Relaxed structures from a DFT study of ZrCl4 adsorbed on Si0.5Ge0.5(100), with OH on each dimer's Si and H on its Ge, on alternate sides of the row

They can include metastable forms and reference structures, such as a clean host or a free molecule. Learned potentials proposed many of the starting structures, and made any amorphous part.

A slab (Cl4Ge28H24O4Si28Zr), relaxed in r2SCAN+rVV10 with the first 32 atoms held:
89
Lattice="11.0667 0 0 0 11.0667 0 0 0 32" pbc="T T F"
H 3.598 0.842 5.015
H 9.121 0.841 5.006
H 4.704 1.916 5.021
H 10.257 1.954 5.036
H 0.807 3.582 5.037
H 6.372 3.599 5.017
H 1.93 4.685 5.029
H 7.483 4.721 5.046
H 9.133 6.326 5.044
H 3.584 6.371 5
H 4.724 7.489 5.036
H 10.237 7.505 5.044
H 0.831 9.102 5.049
H 6.342 9.119 5.042
H 1.928 10.234 5.017
H 7.467 10.225 5.018
Ge 2.767 0 5.959
Ge 8.3 0 5.959
Si 0 2.767 5.959
Ge 5.533 2.767 5.959
Ge 2.767 5.533 5.959
Si 8.3 5.533 5.959
Si 0 8.3 5.959
Si 5.533 8.3 5.959
Si 1.383 1.383 7.343
Ge 6.917 1.383 7.343
Si 4.15 4.15 7.343
Ge 9.683 4.15 7.343
Si 1.383 6.917 7.343
Si 6.917 6.917 7.343
Ge 4.15 9.683 7.343
Ge 9.683 9.683 7.343
Si 2.725 2.812 8.676
Si 0.053 5.516 8.702
Ge 5.533 5.528 8.723
Ge 2.751 8.274 8.742
Si 8.257 8.307 8.686
Si 5.545 11.055 8.716
Ge 0 0.039 8.762
Ge 8.332 2.737 8.785
Ge 4.117 1.395 9.995
Ge 9.673 6.912 9.981
Si 1.375 4.138 10.135
Si 6.931 4.154 10.063
Si 1.395 9.692 10.063
Si 9.716 1.397 10.222
Ge 4.153 6.909 10.219
Ge 6.903 9.673 10.161
Si 8.297 5.535 11.334
Ge 5.535 2.78 11.397
Ge 11.055 8.318 11.389
Si 2.769 11.053 11.354
Si 0.041 2.77 11.557
Ge 2.72 5.502 11.643
Si 5.524 8.308 11.616
Ge 8.334 11.065 11.627
Si 1.445 1.289 12.799
Ge 9.662 4.248 12.831
Si 6.993 6.85 12.789
Si 4.079 9.762 12.831
Si 9.758 9.619 12.913
Ge 6.83 1.419 12.953
Ge 4.204 4.077 12.995
Ge 1.284 6.989 12.981
Si 4.997 0.415 14.133
Ge 3.25 2.138 14.141
Ge 7.83 3.302 14.137
Si 6.124 5.059 14.051
Ge 8.771 7.787 14.104
Ge 2.254 8.912 14.133
Si 0.476 10.617 14.078
Si 10.492 6.058 14.173
H 8.301 8.128 15.531
H 2.78 2.442 15.576
H 8.247 3.016 15.583
H 2.66 8.615 15.583
O 5.329 10.894 15.64
O 11.04 11.061 15.591
O 5.848 5.644 15.659
O 10.67 5.667 15.762
H 6.392 6.412 15.889
Cl 2.79 5.573 16.014
H 0.484 5.444 16.085
H 0.604 0.447 16.157
H 5.572 0.469 16.316
Cl 5.583 2.901 17.151
Zr 4.588 5.03 17.471
Cl 5.832 6.795 18.413
Cl 3.283 4.504 19.341

A slab (Cl4Ge28H24O4Si28Zr), relaxed in r2SCAN+rVV10 with the first 32 atoms held:
89
Lattice="11.0667 0 0 0 11.0667 0 0 0 32" pbc="T T F"
H 3.598 0.842 5.015
H 9.121 0.841 5.006
H 4.704 1.916 5.021
H 10.257 1.954 5.036
H 0.807 3.582 5.037
H 6.372 3.599 5.017
H 1.93 4.685 5.029
H 7.483 4.721 5.046
H 9.133 6.326 5.044
H 3.584 6.371 5
H 4.724 7.489 5.036
H 10.237 7.505 5.044
H 0.831 9.102 5.049
H 6.342 9.119 5.042
H 1.928 10.234 5.017
H 7.467 10.225 5.018
Ge 2.767 0 5.959
Ge 8.3 0 5.959
Si 0 2.767 5.959
Ge 5.533 2.767 5.959
Ge 2.767 5.533 5.959
Si 8.3 5.533 5.959
Si 0 8.3 5.959
Si 5.533 8.3 5.959
Si 1.383 1.383 7.343
Ge 6.917 1.383 7.343
Si 4.15 4.15 7.343
Ge 9.683 4.15 7.343
Si 1.383 6.917 7.343
Si 6.917 6.917 7.343
Ge 4.15 9.683 7.343
Ge 9.683 9.683 7.343
Si 2.724 2.81 8.671
Si 0.046 5.522 8.704
Ge 5.537 5.526 8.722
Ge 2.753 8.274 8.741
Si 8.26 8.308 8.689
Si 5.554 11.05 8.713
Ge 11.064 0.039 8.762
Ge 8.33 2.735 8.787
Ge 4.127 1.396 9.978
Ge 9.664 6.913 9.998
Si 1.364 4.133 10.126
Si 6.932 4.151 10.067
Si 1.391 9.691 10.06
Si 9.707 1.386 10.229
Ge 4.166 6.916 10.214
Ge 6.918 9.678 10.17
Si 2.785 11.05 11.329
Ge 5.537 2.768 11.393
Si 8.282 5.537 11.353
Ge 11.051 8.331 11.402
Si 0.023 2.767 11.554
Ge 2.724 5.495 11.605
Si 5.548 8.309 11.616
Ge 8.335 0.002 11.67
Si 1.464 1.298 12.765
Ge 9.631 4.224 12.843
Si 6.981 6.84 12.821
Si 4.106 9.779 12.806
Ge 1.292 6.965 12.947
Ge 6.824 1.437 12.988
Ge 4.206 4.089 12.952
Si 9.761 9.611 12.971
Si 0.58 10.574 14.013
Si 4.966 0.447 14.148
Ge 3.237 2.176 14.126
Si 6.034 5.103 14.118
Ge 8.796 7.737 14.123
Ge 2.323 8.85 14.098
Ge 7.764 3.358 14.168
Si 10.531 6.001 14.153
H 2.736 8.566 15.545
O 0.324 0.093 15.626
H 2.756 2.485 15.559
H 8.181 3.071 15.617
O 5.532 5.55 15.63
H 8.329 8.056 15.555
O 10.839 5.415 15.663
O 5.169 11.06 15.718
H 0.902 0.838 15.851
Cl 8.357 0.073 16.019
H 6.066 10.98 16.063
H 6.156 6.018 16.191
H 0 6.057 16.344
Cl 0.1 8.424 17.137
Zr 10.162 10.548 17.454
Cl 0.377 1.205 18.412
Cl 8.853 10.007 19.318

A slab (Cl4Ge28H24O4Si28Zr), relaxed in r2SCAN+rVV10 with the first 32 atoms held:
89
Lattice="11.0667 0 0 0 11.0667 0 0 0 32" pbc="T T F"
H 3.598 0.842 5.015
H 9.121 0.841 5.006
H 4.704 1.916 5.021
H 10.257 1.954 5.036
H 0.807 3.582 5.037
H 6.372 3.599 5.017
H 1.93 4.685 5.029
H 7.483 4.721 5.046
H 9.133 6.326 5.044
H 3.584 6.371 5
H 4.724 7.489 5.036
H 10.237 7.505 5.044
H 0.831 9.102 5.049
H 6.342 9.119 5.042
H 1.928 10.234 5.017
H 7.467 10.225 5.018
Ge 2.767 0 5.959
Ge 8.3 0 5.959
Si 0 2.767 5.959
Ge 5.533 2.767 5.959
Ge 2.767 5.533 5.959
Si 8.3 5.533 5.959
Si 0 8.3 5.959
Si 5.533 8.3 5.959
Si 1.383 1.383 7.343
Ge 6.917 1.383 7.343
Si 4.15 4.15 7.343
Ge 9.683 4.15 7.343
Si 1.383 6.917 7.343
Si 6.917 6.917 7.343
Ge 4.15 9.683 7.343
Ge 9.683 9.683 7.343
Si 2.726 2.811 8.675
Si 0.053 5.516 8.702
Ge 5.534 5.528 8.723
Ge 2.751 8.274 8.742
Si 8.257 8.307 8.686
Si 5.545 11.055 8.716
Ge 0 0.039 8.762
Ge 8.332 2.737 8.785
Ge 4.117 1.395 9.995
Ge 9.672 6.912 9.981
Si 1.375 4.138 10.135
Si 6.931 4.153 10.063
Si 1.395 9.691 10.063
Si 9.716 1.396 10.222
Ge 4.154 6.908 10.219
Ge 6.903 9.672 10.161
Si 8.297 5.536 11.335
Ge 5.535 2.779 11.398
Ge 11.055 8.317 11.389
Si 2.769 11.053 11.353
Si 0.042 2.769 11.556
Ge 2.721 5.501 11.643
Si 5.524 8.307 11.616
Ge 8.334 11.065 11.627
Si 1.445 1.288 12.798
Ge 9.662 4.248 12.829
Si 6.992 6.849 12.791
Si 4.078 9.762 12.83
Si 9.758 9.618 12.913
Ge 6.831 1.418 12.954
Ge 4.205 4.076 12.996
Ge 1.284 6.988 12.981
Si 4.998 0.413 14.132
Ge 3.25 2.136 14.141
Ge 7.833 3.301 14.136
Si 6.125 5.057 14.053
Ge 8.772 7.787 14.105
Ge 2.254 8.912 14.133
Si 0.476 10.616 14.077
Si 10.493 6.056 14.173
H 8.303 8.128 15.532
H 2.779 2.441 15.576
H 8.253 3.015 15.581
H 2.66 8.615 15.583
O 5.329 10.886 15.637
O 11.039 11.063 15.59
O 5.848 5.637 15.663
O 10.67 5.663 15.761
H 6.395 6.402 15.897
Cl 2.792 5.577 16.026
H 0.484 5.441 16.085
H 0.603 0.449 16.156
H 5.572 0.459 16.315
Cl 5.593 2.88 17.126
Zr 4.59 5.002 17.47
Cl 5.84 6.745 18.442
Cl 3.285 4.441 19.331

A slab (Cl4Ge28H24O4Si28Zr), relaxed in r2SCAN+rVV10 with the first 32 atoms held:
89
Lattice="11.0667 0 0 0 11.0667 0 0 0 32" pbc="T T F"
H 3.598 0.842 5.015
H 9.121 0.841 5.006
H 4.704 1.916 5.021
H 10.257 1.954 5.036
H 0.807 3.582 5.037
H 6.372 3.599 5.017
H 1.93 4.685 5.029
H 7.483 4.721 5.046
H 9.133 6.326 5.044
H 3.584 6.371 5
H 4.724 7.489 5.036
H 10.237 7.505 5.044
H 0.831 9.102 5.049
H 6.342 9.119 5.042
H 1.928 10.234 5.017
H 7.467 10.225 5.018
Ge 2.767 0 5.959
Ge 8.3 0 5.959
Si 0 2.767 5.959
Ge 5.533 2.767 5.959
Ge 2.767 5.533 5.959
Si 8.3 5.533 5.959
Si 0 8.3 5.959
Si 5.533 8.3 5.959
Si 1.383 1.383 7.343
Ge 6.917 1.383 7.343
Si 4.15 4.15 7.343
Ge 9.683 4.15 7.343
Si 1.383 6.917 7.343
Si 6.917 6.917 7.343
Ge 4.15 9.683 7.343
Ge 9.683 9.683 7.343
Si 2.725 2.808 8.672
Si 0.047 5.52 8.701
Ge 5.537 5.528 8.722
Ge 2.754 8.276 8.744
Si 8.255 8.308 8.687
Si 5.549 11.049 8.713
Ge 11.065 0.042 8.763
Ge 8.333 2.737 8.788
Ge 4.123 1.391 9.984
Ge 9.658 6.905 9.988
Si 1.367 4.135 10.124
Si 6.931 4.154 10.065
Si 1.397 9.699 10.062
Si 9.711 1.39 10.231
Ge 4.169 6.918 10.219
Ge 6.907 9.672 10.168
Ge 5.541 2.766 11.385
Si 8.272 5.546 11.356
Ge 11.037 8.336 11.378
Si 2.772 11.064 11.352
Si 0.039 2.77 11.557
Ge 2.748 5.475 11.607
Si 5.549 8.301 11.634
Ge 8.332 11.058 11.649
Si 1.462 1.314 12.799
Ge 9.617 4.211 12.832
Si 4.105 9.781 12.82
Si 6.985 6.833 12.852
Ge 1.305 6.976 12.909
Si 9.769 9.62 12.945
Ge 6.833 1.433 12.966
Ge 4.239 4.081 12.964
Ge 2.232 8.92 14.045
Ge 3.255 2.175 14.148
Si 10.507 6.051 14.066
Ge 8.777 7.789 14.147
Si 0.489 10.668 14.082
Si 5.006 0.439 14.153
Ge 7.781 3.325 14.185
Si 6.07 5.083 14.164
H 2.678 8.582 15.502
O 0.204 0.224 15.577
H 2.799 2.545 15.573
H 8.23 2.982 15.61
H 2.698 5.046 15.593
H 8.372 8.101 15.589
O 5.735 5.506 15.708
O 5.495 11.046 15.657
H 4.801 5.717 15.903
Cl 11.029 5.319 16.007
O 3.013 5.882 15.956
H 4.928 10.48 16.192
H 0.045 10.653 16.286
Cl 0.139 8.503 17.114
Zr 2.077 7.07 17.209
Cl 3.838 8.446 17.963
Cl 1.677 5.74 19.079
